Relaxed surfaces of Al2AuGa2Cu (P4mm)

Miller indices refer to the conventional cell with roughly a = 4.2 Å, c = 11.8 Å. A slab's termination, or an adsorbate's site, needn't be the most stable one. Unless it was free, the lattice is the bulk crystal's, which may come from another functional.

A (102) slab (16 Al, 8 Au, 8 Cu and 16 Ga atoms), relaxed in r2SCAN with the first 24 atoms held:
48
Lattice="4.1746 0 0 0 14.392 0 0 0 26.3063" pbc="T T F"
Al 2.087 11.988 10.51
Al 0 1.296 10.583
Ga 0 8.518 10.602
Ga 2.087 5.052 10.695
Cu 2.087 9.646 11.405
Au 0 13.236 11.4
Au 2.087 2.526 11.459
Cu 0 6.17 11.492
Al 0 10.777 12.21
Al 2.087 0.085 12.283
Ga 2.087 7.307 12.302
Ga 0 3.841 12.396
Al 2.087 9.566 13.911
Ga 0 6.096 14.002
Al 0 13.266 13.983
Ga 2.087 2.63 14.096
Cu 2.087 7.224 14.805
Au 0 10.814 14.8
Au 2.087 0.104 14.859
Cu 0 3.748 14.892
Al 0 8.355 15.611
Ga 2.087 4.886 15.702
Al 2.087 12.055 15.684
Ga 0 1.419 15.796
Al 2.087 0.012 7.345
Al 0 3.726 7.287
Ga 2.087 7.45 7.404
Ga 0 10.888 7.423
Au 0 1.288 7.993
Au 2.087 4.933 8.024
Cu 2.087 12.065 8.037
Cu 0 8.551 8.12
Al 0 13.205 8.776
Al 2.087 2.506 8.851
Ga 2.087 9.733 8.87
Ga 0 6.232 8.984
Al 2.087 7.164 17.32
Ga 0 3.658 17.44
Al 0 10.841 17.412
Ga 2.087 0.166 17.554
Cu 2.087 4.834 18.169
Au 0 8.397 18.215
Cu 0 1.315 18.273
Au 2.087 12.032 18.282
Al 0 5.95 18.841
Ga 2.087 2.509 18.894
Al 2.087 9.598 18.973
Ga 0 13.368 19.019

A (102) slab (32 Al, 16 Au, 16 Cu and 32 Ga atoms), relaxed in r2SCAN with the first 40 atoms held:
96
Lattice="4.1746 0 0 0 28.784 0 0 0 27.8213" pbc="T T F"
Al 2.087 7.144 12.025
Al 2.087 21.536 12.025
Ga 0 3.675 12.117
Al 0 10.844 12.098
Ga 0 18.067 12.117
Al 0 25.236 12.098
Ga 2.087 0.208 12.21
Ga 2.087 14.6 12.21
Cu 2.087 4.802 12.92
Au 0 8.392 12.915
Cu 2.087 19.194 12.92
Au 0 22.784 12.915
Cu 0 1.326 13.007
Au 2.087 12.074 12.974
Cu 0 15.718 13.007
Au 2.087 26.466 12.974
Al 0 5.933 13.726
Al 0 20.325 13.726
Ga 2.087 2.464 13.817
Al 2.087 9.633 13.798
Ga 2.087 16.856 13.817
Al 2.087 24.025 13.798
Ga 0 13.389 13.911
Ga 0 27.781 13.911
Al 2.087 4.722 15.426
Al 2.087 19.114 15.426
Ga 0 1.253 15.517
Al 0 8.422 15.498
Ga 0 15.645 15.517
Al 0 22.814 15.498
Ga 2.087 12.178 15.611
Ga 2.087 26.57 15.611
Cu 2.087 2.38 16.32
Au 0 5.971 16.315
Cu 2.087 16.772 16.32
Au 0 20.363 16.315
Au 2.087 9.652 16.374
Cu 0 13.296 16.407
Au 2.087 24.044 16.374
Cu 0 27.688 16.407
Ga 0 3.931 7.27
Ga 2.087 2.654 8.623
Ga 0 6.096 8.81
Al 0 13.281 8.815
Al 0 27.721 8.796
Al 2.087 9.558 8.882
Ga 2.087 17.005 8.95
Al 2.087 24.012 8.874
Ga 0 20.475 8.961
Au 2.087 0.194 9.49
Cu 2.087 7.208 9.541
Au 0 10.835 9.508
Au 2.087 14.486 9.54
Cu 2.087 21.66 9.549
Au 0 25.295 9.512
Cu 0 18.122 9.645
Cu 0 3.705 9.717
Al 0 8.343 10.274
Al 0 22.806 10.292
Ga 2.087 4.876 10.365
Al 2.087 12.064 10.363
Ga 2.087 19.313 10.363
Al 2.087 26.534 10.365
Ga 0 1.409 10.496
Ga 0 15.789 10.481
Al 0 17.888 17.141
Ga 2.087 0.047 17.193
Al 0 3.496 17.161
Al 2.087 7.209 17.239
Ga 2.087 14.432 17.196
Al 2.087 21.626 17.17
Ga 0 10.978 17.305
Ga 0 25.334 17.281
Al 2.087 2.287 18.842
Al 2.087 16.68 18.849
Al 0 5.951 18.938
Ga 0 13.175 18.96
Al 0 20.372 18.952
Ga 0 27.584 18.953
Ga 2.087 9.669 19.08
Ga 2.087 24.01 19.066
Cu 2.087 14.352 19.669
Au 0 17.918 19.733
Au 2.087 21.567 19.717
Cu 0 25.197 19.7
Cu 2.087 28.731 19.678
Au 0 3.515 19.76
Au 2.087 7.139 19.827
Cu 0 10.825 19.78
Al 0 15.469 20.343
Ga 2.087 26.384 20.318
Al 0 1.079 20.37
Ga 2.087 12.025 20.379
Al 2.087 4.709 20.521
Ga 0 8.486 20.525
Al 2.087 19.117 20.452

A (001) slab (4 Al, 2 Au, 2 Cu and 4 Ga atoms), relaxed in r2SCAN with the first 6 atoms held:
12
Lattice="4.1746 0 0 0 4.1746 0 0 0 24.328" pbc="T T F"
Ga 2.087 0 9.879
Ga 0 2.087 9.879
Cu 2.087 2.087 11.264
Al 2.087 0 12.652
Al 0 2.087 12.652
Au 0 0 14.185
Ga 2.087 0 7.08
Ga 0 2.087 7.08
Cu 0 0 8.459
Al 2.087 0 15.732
Al 0 2.087 15.732
Au 2.087 2.087 17.099

A (101) slab (12 Al, 6 Au, 6 Cu and 12 Ga atoms), relaxed in r2SCAN with the first 14 atoms held:
36
Lattice="4.1746 0 0 0 12.4437 0 0 0 25.9111" pbc="T T F"
Al 0 10.363 10.936
Ga 2.087 4.442 11.043
Cu 0 5.736 11.503
Al 0 0.798 11.961
Ga 2.087 7.051 11.972
Au 2.087 2.221 12.467
Al 2.087 9.663 12.902
Ga 0 3.742 13.009
Au 0 11.107 13.416
Al 2.087 0.098 13.927
Ga 0 6.351 13.938
Cu 2.087 7.655 14.402
Al 0 8.963 14.868
Ga 2.087 3.042 14.975
Ga 2.087 6.002 7.388
Cu 0 7.26 7.71
Ga 2.087 8.634 8.011
Al 0 2.234 8.149
Au 2.087 3.616 8.486
Ga 0 5.137 9.049
Al 2.087 11.058 9.005
Au 0 0.042 9.457
Al 2.087 1.47 9.942
Ga 0 7.781 10.062
Cu 2.087 9.051 10.531
Cu 0 4.333 15.368
Ga 2.087 5.604 15.855
Al 0 11.88 15.937
Au 2.087 0.861 16.441
Al 2.087 8.248 16.845
Ga 0 2.348 17.015
Au 0 9.696 17.365
Al 2.087 11.08 17.712
Ga 0 4.809 17.85
Cu 2.087 6.155 18.2
Al 0 7.413 18.538

A (103) slab (16 Al, 8 Au, 8 Cu and 16 Ga atoms), relaxed in r2SCAN with the first 19 atoms held:
48
Lattice="4.1746 0 0 0 17.1542 0 0 0 26.2029" pbc="T T F"
Cu 0 2.129 10.965
Al 2.087 8.026 11.156
Ga 0 16.821 11.389
Cu 2.087 5.553 11.569
Ga 2.087 3.083 11.985
Al 0 11.638 11.961
Au 0 9.073 12.275
Al 0 6.502 12.583
Ga 2.087 15.297 12.816
Au 2.087 12.67 13.063
Ga 0 1.559 13.411
Al 2.087 10.114 13.387
Cu 0 16.235 13.818
Al 2.087 4.978 14.009
Ga 0 13.773 14.242
Cu 2.087 2.505 14.422
Ga 2.087 0.035 14.837
Al 0 8.59 14.814
Au 0 6.025 15.128
Ga 2.087 3.778 7.625
Ga 0 7.471 7.959
Cu 0 5.009 8.187
Ga 0 2.537 8.546
Al 2.087 11.044 8.596
Cu 2.087 8.583 8.747
Ga 2.087 6.104 9.089
Al 0 14.726 9.237
Au 0 12.186 9.441
Ga 2.087 1.25 9.731
Al 0 9.558 9.676
Au 2.087 15.835 10.141
Al 2.087 13.253 10.505
Ga 0 4.574 10.61
Al 0 3.447 15.45
Ga 2.087 12.257 15.745
Au 2.087 9.617 15.919
Al 2.087 7.122 16.216
Ga 0 15.706 16.308
Cu 0 13.247 16.666
Al 2.087 1.986 16.884
Ga 0 10.811 16.886
Cu 2.087 16.704 17.269
Ga 2.087 14.291 17.503
Al 0 5.596 17.686
Au 0 3.045 18.025
Al 0 0.52 18.145
Au 2.087 6.515 18.676
Al 2.087 4.004 19.024
